Relaxed structures from a DFT study of NO adsorbed on Ir(111)

They can include metastable forms and reference structures, such as a clean host or a free molecule. Learned potentials proposed many of the starting structures, and made any amorphous part.

A slab (Ir96NO), relaxed in rev-vdW-DF2 with the first 64 atoms held:
98
Lattice="10.9144 0 0 -5.4572 9.4522 0 0 0 27.5" pbc="T T F"
Ir 1.364 0.788 6
Ir 4.093 0.788 6
Ir 6.822 0.788 6
Ir 9.55 0.788 6
Ir 0 3.151 6
Ir 2.729 3.151 6
Ir 5.457 3.151 6
Ir 8.186 3.151 6
Ir -1.364 5.514 6
Ir 1.364 5.514 6
Ir 4.093 5.514 6
Ir 6.822 5.514 6
Ir -2.729 7.877 6
Ir 0 7.877 6
Ir 2.729 7.877 6
Ir 5.457 7.877 6
Ir 0 0 8.228
Ir 2.729 0 8.228
Ir 5.457 0 8.228
Ir 8.186 0 8.228
Ir -1.364 2.363 8.228
Ir 1.364 2.363 8.228
Ir 4.093 2.363 8.228
Ir 6.822 2.363 8.228
Ir -2.729 4.726 8.228
Ir 0 4.726 8.228
Ir 2.729 4.726 8.228
Ir 5.457 4.726 8.228
Ir -4.093 7.089 8.228
Ir -1.364 7.089 8.228
Ir 1.364 7.089 8.228
Ir 4.093 7.089 8.228
Ir 0 1.575 10.456
Ir 2.729 1.575 10.456
Ir 5.457 1.575 10.456
Ir 8.186 1.575 10.456
Ir -1.364 3.938 10.456
Ir 1.364 3.938 10.456
Ir 4.093 3.938 10.456
Ir 6.822 3.938 10.456
Ir -2.729 6.301 10.456
Ir 0 6.301 10.456
Ir 2.729 6.301 10.456
Ir 5.457 6.301 10.456
Ir -4.093 8.665 10.456
Ir -1.364 8.665 10.456
Ir 1.364 8.665 10.456
Ir 4.093 8.665 10.456
Ir 1.364 0.788 12.684
Ir 4.093 0.788 12.684
Ir 6.822 0.788 12.684
Ir 9.55 0.788 12.684
Ir 0 3.151 12.684
Ir 2.729 3.151 12.684
Ir 5.457 3.151 12.684
Ir 8.186 3.151 12.684
Ir -1.364 5.514 12.684
Ir 1.364 5.514 12.684
Ir 4.093 5.514 12.684
Ir 6.822 5.514 12.684
Ir -2.729 7.877 12.684
Ir 0 7.877 12.684
Ir 2.729 7.877 12.684
Ir 5.457 7.877 12.684
Ir 2.73 -0.001 14.899
Ir 5.46 0.001 14.894
Ir 8.191 0 14.904
Ir -1.359 2.36 14.895
Ir 1.372 2.362 14.896
Ir 4.109 2.37 14.911
Ir 6.822 2.371 14.902
Ir 0.003 4.722 14.904
Ir 2.742 4.727 14.903
Ir 5.46 4.725 14.886
Ir 8.179 4.721 14.902
Ir -1.364 7.086 14.894
Ir 1.367 7.087 14.896
Ir 4.099 7.077 14.903
Ir 6.823 7.072 14.911
Ir -5.453 9.446 14.896
Ir 5.474 1.523 17.076
Ir 0.016 1.566 17.081
Ir 2.737 1.569 17.083
Ir 8.204 1.568 17.085
Ir -1.349 3.926 17.085
Ir 1.377 3.924 17.082
Ir -2.675 6.313 17.076
Ir 0.01 6.296 17.082
Ir 2.697 6.32 17.076
Ir -4.083 8.661 17.083
Ir -1.354 8.659 17.081
Ir 1.374 8.658 17.082
Ir 4.112 8.661 17.082
Ir 4.065 3.913 17.161
Ir 6.881 3.904 17.164
Ir 5.465 6.338 17.161
N 5.482 4.712 18.453
O 5.483 4.711 19.666

A slab (Ir96NO), relaxed in rev-vdW-DF2 with the first 64 atoms held:
98
Lattice="10.9144 0 0 -5.4572 9.4522 0 0 0 27.5" pbc="T T F"
Ir 1.364 0.788 6
Ir 4.093 0.788 6
Ir 6.822 0.788 6
Ir 9.55 0.788 6
Ir 0 3.151 6
Ir 2.729 3.151 6
Ir 5.457 3.151 6
Ir 8.186 3.151 6
Ir -1.364 5.514 6
Ir 1.364 5.514 6
Ir 4.093 5.514 6
Ir 6.822 5.514 6
Ir -2.729 7.877 6
Ir 0 7.877 6
Ir 2.729 7.877 6
Ir 5.457 7.877 6
Ir 0 0 8.228
Ir 2.729 0 8.228
Ir 5.457 0 8.228
Ir 8.186 0 8.228
Ir -1.364 2.363 8.228
Ir 1.364 2.363 8.228
Ir 4.093 2.363 8.228
Ir 6.822 2.363 8.228
Ir -2.729 4.726 8.228
Ir 0 4.726 8.228
Ir 2.729 4.726 8.228
Ir 5.457 4.726 8.228
Ir -4.093 7.089 8.228
Ir -1.364 7.089 8.228
Ir 1.364 7.089 8.228
Ir 4.093 7.089 8.228
Ir 0 1.575 10.456
Ir 2.729 1.575 10.456
Ir 5.457 1.575 10.456
Ir 8.186 1.575 10.456
Ir -1.364 3.938 10.456
Ir 1.364 3.938 10.456
Ir 4.093 3.938 10.456
Ir 6.822 3.938 10.456
Ir -2.729 6.301 10.456
Ir 0 6.301 10.456
Ir 2.729 6.301 10.456
Ir 5.457 6.301 10.456
Ir -4.093 8.665 10.456
Ir -1.364 8.665 10.456
Ir 1.364 8.665 10.456
Ir 4.093 8.665 10.456
Ir 1.364 0.788 12.684
Ir 4.093 0.788 12.684
Ir 6.822 0.788 12.684
Ir 9.55 0.788 12.684
Ir 0 3.151 12.684
Ir 2.729 3.151 12.684
Ir 5.457 3.151 12.684
Ir 8.186 3.151 12.684
Ir -1.364 5.514 12.684
Ir 1.364 5.514 12.684
Ir 4.093 5.514 12.684
Ir 6.822 5.514 12.684
Ir -2.729 7.877 12.684
Ir 0 7.877 12.684
Ir 2.729 7.877 12.684
Ir 5.457 7.877 12.684
Ir 0.013 -0.001 14.898
Ir 2.735 0.023 14.938
Ir 5.456 0.001 14.897
Ir 1.387 2.35 14.931
Ir 4.076 2.346 14.938
Ir -1.356 2.362 14.895
Ir 6.82 2.361 14.895
Ir -2.725 4.724 14.892
Ir 0.005 4.719 14.895
Ir 2.735 4.715 14.898
Ir 5.459 4.717 14.894
Ir -4.084 7.092 14.894
Ir -1.364 7.091 14.895
Ir 1.37 7.087 14.895
Ir 4.097 7.087 14.896
Ir 2.733 9.449 14.895
Ir -0.031 1.564 17.075
Ir 5.518 1.56 17.076
Ir 8.201 1.566 17.077
Ir -1.358 3.935 17.078
Ir 6.837 3.933 17.077
Ir 1.359 3.971 17.075
Ir 4.118 3.969 17.073
Ir -2.716 6.291 17.077
Ir 0.015 6.293 17.077
Ir 2.743 6.299 17.081
Ir 5.472 6.293 17.08
Ir -4.107 8.627 17.073
Ir -1.321 8.62 17.076
Ir 1.381 8.655 17.084
Ir 4.103 8.653 17.081
Ir 2.744 1.566 17.374
N 2.741 1.567 19.132
O 2.744 1.564 20.292

A slab (Ir96NO), relaxed in rev-vdW-DF2 with the first 64 atoms held:
98
Lattice="10.9144 0 0 -5.4572 9.4522 0 0 0 27.5" pbc="T T F"
Ir 1.364 0.788 6
Ir 4.093 0.788 6
Ir 6.822 0.788 6
Ir 9.55 0.788 6
Ir 0 3.151 6
Ir 2.729 3.151 6
Ir 5.457 3.151 6
Ir 8.186 3.151 6
Ir -1.364 5.514 6
Ir 1.364 5.514 6
Ir 4.093 5.514 6
Ir 6.822 5.514 6
Ir -2.729 7.877 6
Ir 0 7.877 6
Ir 2.729 7.877 6
Ir 5.457 7.877 6
Ir 0 0 8.228
Ir 2.729 0 8.228
Ir 5.457 0 8.228
Ir 8.186 0 8.228
Ir -1.364 2.363 8.228
Ir 1.364 2.363 8.228
Ir 4.093 2.363 8.228
Ir 6.822 2.363 8.228
Ir -2.729 4.726 8.228
Ir 0 4.726 8.228
Ir 2.729 4.726 8.228
Ir 5.457 4.726 8.228
Ir -4.093 7.089 8.228
Ir -1.364 7.089 8.228
Ir 1.364 7.089 8.228
Ir 4.093 7.089 8.228
Ir 0 1.575 10.456
Ir 2.729 1.575 10.456
Ir 5.457 1.575 10.456
Ir 8.186 1.575 10.456
Ir -1.364 3.938 10.456
Ir 1.364 3.938 10.456
Ir 4.093 3.938 10.456
Ir 6.822 3.938 10.456
Ir -2.729 6.301 10.456
Ir 0 6.301 10.456
Ir 2.729 6.301 10.456
Ir 5.457 6.301 10.456
Ir -4.093 8.665 10.456
Ir -1.364 8.665 10.456
Ir 1.364 8.665 10.456
Ir 4.093 8.665 10.456
Ir 1.364 0.788 12.684
Ir 4.093 0.788 12.684
Ir 6.822 0.788 12.684
Ir 9.55 0.788 12.684
Ir 0 3.151 12.684
Ir 2.729 3.151 12.684
Ir 5.457 3.151 12.684
Ir 8.186 3.151 12.684
Ir -1.364 5.514 12.684
Ir 1.364 5.514 12.684
Ir 4.093 5.514 12.684
Ir 6.822 5.514 12.684
Ir -2.729 7.877 12.684
Ir 0 7.877 12.684
Ir 2.729 7.877 12.684
Ir 5.457 7.877 12.684
Ir 0.004 0.005 14.897
Ir 8.194 0.002 14.901
Ir -1.354 2.366 14.903
Ir 1.363 2.363 14.904
Ir 4.093 2.365 14.9
Ir 6.829 2.365 14.899
Ir -2.725 4.724 14.894
Ir 0.003 4.715 14.903
Ir 2.726 4.72 14.897
Ir 5.459 4.727 14.899
Ir -1.362 7.082 14.899
Ir 1.367 7.081 14.901
Ir 4.096 7.087 14.899
Ir 6.821 7.087 14.899
Ir -2.731 9.451 14.9
Ir 0.003 9.45 14.891
Ir 2.782 1.544 17.085
Ir 5.469 1.571 17.078
Ir 8.155 1.551 17.081
Ir 4.098 3.934 17.078
Ir 6.836 3.935 17.076
Ir -2.718 6.29 17.076
Ir 0.005 6.34 17.081
Ir 2.736 6.288 17.077
Ir 5.463 6.298 17.081
Ir -4.087 8.662 17.078
Ir -1.355 8.656 17.078
Ir 1.382 8.654 17.082
Ir 4.108 8.664 17.077
Ir 0.017 1.541 17.171
Ir -1.383 3.949 17.176
Ir 1.403 3.941 17.17
N -0.001 3.15 18.501
O -0.006 3.153 19.714

A slab (Ir96NO), relaxed in rev-vdW-DF2 with the first 64 atoms held:
98
Lattice="10.9144 0 0 -5.4572 9.4522 0 0 0 27.5" pbc="T T F"
Ir 1.364 0.788 6
Ir 4.093 0.788 6
Ir 6.822 0.788 6
Ir 9.55 0.788 6
Ir 0 3.151 6
Ir 2.729 3.151 6
Ir 5.457 3.151 6
Ir 8.186 3.151 6
Ir -1.364 5.514 6
Ir 1.364 5.514 6
Ir 4.093 5.514 6
Ir 6.822 5.514 6
Ir -2.729 7.877 6
Ir 0 7.877 6
Ir 2.729 7.877 6
Ir 5.457 7.877 6
Ir 0 0 8.228
Ir 2.729 0 8.228
Ir 5.457 0 8.228
Ir 8.186 0 8.228
Ir -1.364 2.363 8.228
Ir 1.364 2.363 8.228
Ir 4.093 2.363 8.228
Ir 6.822 2.363 8.228
Ir -2.729 4.726 8.228
Ir 0 4.726 8.228
Ir 2.729 4.726 8.228
Ir 5.457 4.726 8.228
Ir -4.093 7.089 8.228
Ir -1.364 7.089 8.228
Ir 1.364 7.089 8.228
Ir 4.093 7.089 8.228
Ir 0 1.575 10.456
Ir 2.729 1.575 10.456
Ir 5.457 1.575 10.456
Ir 8.186 1.575 10.456
Ir -1.364 3.938 10.456
Ir 1.364 3.938 10.456
Ir 4.093 3.938 10.456
Ir 6.822 3.938 10.456
Ir -2.729 6.301 10.456
Ir 0 6.301 10.456
Ir 2.729 6.301 10.456
Ir 5.457 6.301 10.456
Ir -4.093 8.665 10.456
Ir -1.364 8.665 10.456
Ir 1.364 8.665 10.456
Ir 4.093 8.665 10.456
Ir 1.364 0.788 12.684
Ir 4.093 0.788 12.684
Ir 6.822 0.788 12.684
Ir 9.55 0.788 12.684
Ir 0 3.151 12.684
Ir 2.729 3.151 12.684
Ir 5.457 3.151 12.684
Ir 8.186 3.151 12.684
Ir -1.364 5.514 12.684
Ir 1.364 5.514 12.684
Ir 4.093 5.514 12.684
Ir 6.822 5.514 12.684
Ir -2.729 7.877 12.684
Ir 0 7.877 12.684
Ir 2.729 7.877 12.684
Ir 5.457 7.877 12.684
Ir 5.466 0.002 14.898
Ir 8.192 0.018 14.919
Ir 10.914 -0.001 14.896
Ir -1.359 2.36 14.894
Ir 1.365 2.364 14.896
Ir 4.098 2.364 14.898
Ir 6.839 2.36 14.903
Ir -2.717 4.713 14.903
Ir -0.013 4.712 14.919
Ir 2.72 4.731 14.895
Ir 5.462 4.723 14.899
Ir -1.362 7.08 14.898
Ir 1.361 7.091 14.901
Ir 4.085 7.095 14.895
Ir 6.823 7.084 14.898
Ir -2.724 9.449 14.894
Ir 0.075 1.532 17.072
Ir 2.749 1.572 17.078
Ir 5.445 1.565 17.083
Ir 1.385 3.935 17.077
Ir 4.085 3.939 17.077
Ir 6.766 3.97 17.07
Ir -2.726 6.317 17.083
Ir -0.002 6.294 17.084
Ir 2.728 6.302 17.078
Ir 5.453 6.308 17.077
Ir -4.08 8.648 17.078
Ir 4.106 8.648 17.077
Ir -1.349 8.655 17.078
Ir 1.37 8.67 17.084
Ir 8.186 1.562 17.208
Ir -1.353 3.944 17.207
N 8.824 2.781 18.651
O 8.843 2.771 19.843
